Relaxed structures: Cd(0001) on ZrO2(101) (tetragonal zirconia structure)

The metal film is strained to fit the substrate, and the learned potential PET-MAD placed it. DFT then relaxed the substrate's upper half and the film's two nearest planes, with the rest of the film rigid.

The strained film alone (48 Cd atoms), relaxed in r2SCAN+rVV10:
48
Lattice="-6.3211 0 0 0 -14.374 0 0 0 30.2026" pbc="T T F"
Cd -2.421 -11.237 15.945
Cd -5.581 -11.235 15.996
Cd -5.583 -6.438 16.005
Cd -2.421 -6.439 15.957
Cd -0.844 -4.044 16.046
Cd -5.587 -1.649 15.96
Cd -2.423 -1.649 15.979
Cd -4.005 -13.63 16.068
Cd -0.841 -13.628 16.053
Cd -4.006 -8.838 16.071
Cd -0.838 -8.839 16.062
Cd -4 -4.042 16.07
Cd -5.571 -12.861 18.835
Cd -2.41 -12.863 18.824
Cd -0.837 -10.471 18.843
Cd -5.572 -8.075 18.833
Cd -2.41 -8.068 18.817
Cd -0.832 -5.679 18.846
Cd -5.573 -3.28 18.829
Cd -2.411 -3.28 18.829
Cd -3.993 -0.889 18.849
Cd -0.828 -0.888 18.841
Cd -3.984 -10.47 18.853
Cd -3.99 -5.68 18.852
Cd -3.984 -13.63 21.544
Cd -0.823 -13.63 21.544
Cd -5.564 -11.234 21.544
Cd -2.403 -11.234 21.544
Cd -3.984 -8.838 21.544
Cd -0.823 -8.838 21.544
Cd -5.564 -6.443 21.544
Cd -2.403 -6.443 21.544
Cd -3.984 -4.047 21.544
Cd -0.823 -4.047 21.544
Cd -5.564 -1.651 21.544
Cd -2.403 -1.651 21.544
Cd -5.564 -12.831 24.329
Cd -2.403 -12.831 24.329
Cd -3.984 -10.435 24.329
Cd -0.823 -10.435 24.329
Cd -5.564 -8.04 24.329
Cd -2.403 -8.04 24.329
Cd -3.984 -5.644 24.329
Cd -0.823 -5.644 24.329
Cd -5.564 -3.248 24.329
Cd -2.403 -3.248 24.329
Cd -3.984 -0.853 24.329
Cd -0.823 -0.853 24.329

The substrate's slab alone (48 O and 24 Zr atoms), relaxed in r2SCAN+rVV10:
72
Lattice="-6.3211 0 0 0 -14.374 0 0 0 30.2026" pbc="T T F"
O -1.021 -12.389 5.5
O -1.021 -8.796 5.5
O -1.021 -5.202 5.5
O -1.021 -1.609 5.5
O -4.515 -14.33 5.751
O -4.515 -10.736 5.751
O -4.515 -7.143 5.751
O -4.515 -3.549 5.751
Zr -5.489 -12.501 6.36
Zr -5.489 -8.908 6.36
Zr -5.489 -5.314 6.36
Zr -5.489 -1.721 6.36
Zr -2.247 -10.854 6.455
Zr -2.247 -7.261 6.455
Zr -2.247 -3.667 6.455
Zr -2.247 -0.074 6.455
O -3.082 -12.584 7.049
O -3.082 -8.99 7.049
O -3.082 -5.397 7.049
O -3.082 -1.803 7.049
O -0.366 -14.265 7.276
O -0.366 -10.671 7.276
O -0.366 -7.078 7.276
O -0.366 -3.484 7.276
O -5.256 -12.48 8.438
O -5.256 -8.886 8.438
O -5.256 -5.293 8.438
O -5.256 -1.7 8.438
O -2.499 -10.781 8.737
O -2.499 -7.187 8.737
O -2.499 -3.594 8.737
O -2.499 0 8.737
Zr -3.353 -12.577 9.327
Zr -0.193 -10.781 9.327
Zr -3.353 -8.984 9.327
Zr -0.193 -7.187 9.327
Zr -3.353 -5.39 9.327
Zr -0.193 -3.594 9.327
Zr -3.353 -1.797 9.327
Zr -0.193 0 9.327
O -1.084 -12.574 9.935
O -1.084 -8.98 9.935
O -1.084 -5.387 9.935
O -1.084 -1.793 9.935
O -4.619 -14.277 10.213
O -4.619 -10.683 10.213
O -4.619 -7.09 10.213
O -4.619 -3.496 10.213
O -3.198 -12.471 11.379
O -3.198 -8.877 11.379
O -3.198 -5.284 11.379
O -3.198 -1.69 11.379
O -0.461 -10.781 11.605
O -0.461 -7.188 11.605
O -0.461 -3.595 11.605
O -0.461 -0.001 11.605
Zr -1.315 -12.637 12.194
Zr -1.315 -9.043 12.194
Zr -1.315 -5.45 12.194
Zr -1.315 -1.856 12.194
Zr -4.395 -14.309 12.296
Zr -4.395 -10.715 12.296
Zr -4.395 -7.122 12.296
Zr -4.395 -3.528 12.296
O -5.363 -12.537 12.909
O -5.363 -8.943 12.909
O -5.363 -5.35 12.909
O -5.363 -1.756 12.909
O -2.532 -14.207 13.143
O -2.532 -10.613 13.143
O -2.532 -7.02 13.143
O -2.532 -3.426 13.143

The strained film alone (48 Cd atoms), relaxed in r2SCAN+rVV10:
48
Lattice="-6.3211 0 0 0 -14.374 0 0 0 30.2026" pbc="T T F"
Cd -3.578 -13.625 15.337
Cd -0.417 -13.625 15.337
Cd -5.158 -11.229 15.337
Cd -1.997 -11.229 15.337
Cd -3.578 -8.834 15.337
Cd -0.417 -8.834 15.337
Cd -5.158 -6.438 15.337
Cd -1.997 -6.438 15.337
Cd -3.578 -4.042 15.337
Cd -0.417 -4.042 15.337
Cd -5.158 -1.647 15.337
Cd -1.997 -1.647 15.337
Cd -5.157 -12.823 18.171
Cd -1.997 -12.823 18.171
Cd -3.577 -10.427 18.171
Cd -0.417 -10.427 18.171
Cd -5.157 -8.031 18.171
Cd -1.997 -8.031 18.171
Cd -3.577 -5.636 18.171
Cd -0.417 -5.636 18.171
Cd -5.157 -3.24 18.171
Cd -1.997 -3.24 18.171
Cd -3.577 -0.845 18.171
Cd -0.417 -0.845 18.171
Cd -3.577 -13.615 20.892
Cd -0.416 -13.615 20.892
Cd -5.157 -11.219 20.892
Cd -1.997 -11.219 20.892
Cd -3.577 -8.823 20.892
Cd -0.416 -8.823 20.892
Cd -5.157 -6.428 20.892
Cd -1.997 -6.428 20.892
Cd -3.577 -4.032 20.892
Cd -0.416 -4.032 20.892
Cd -5.157 -1.637 20.892
Cd -1.997 -1.637 20.892
Cd -5.157 -12.816 23.678
Cd -1.997 -12.816 23.678
Cd -3.577 -10.421 23.678
Cd -0.416 -10.421 23.678
Cd -5.157 -8.025 23.678
Cd -1.997 -8.025 23.678
Cd -3.577 -5.629 23.678
Cd -0.416 -5.629 23.678
Cd -5.157 -3.234 23.678
Cd -1.997 -3.234 23.678
Cd -3.577 -0.838 23.678
Cd -0.416 -0.838 23.678
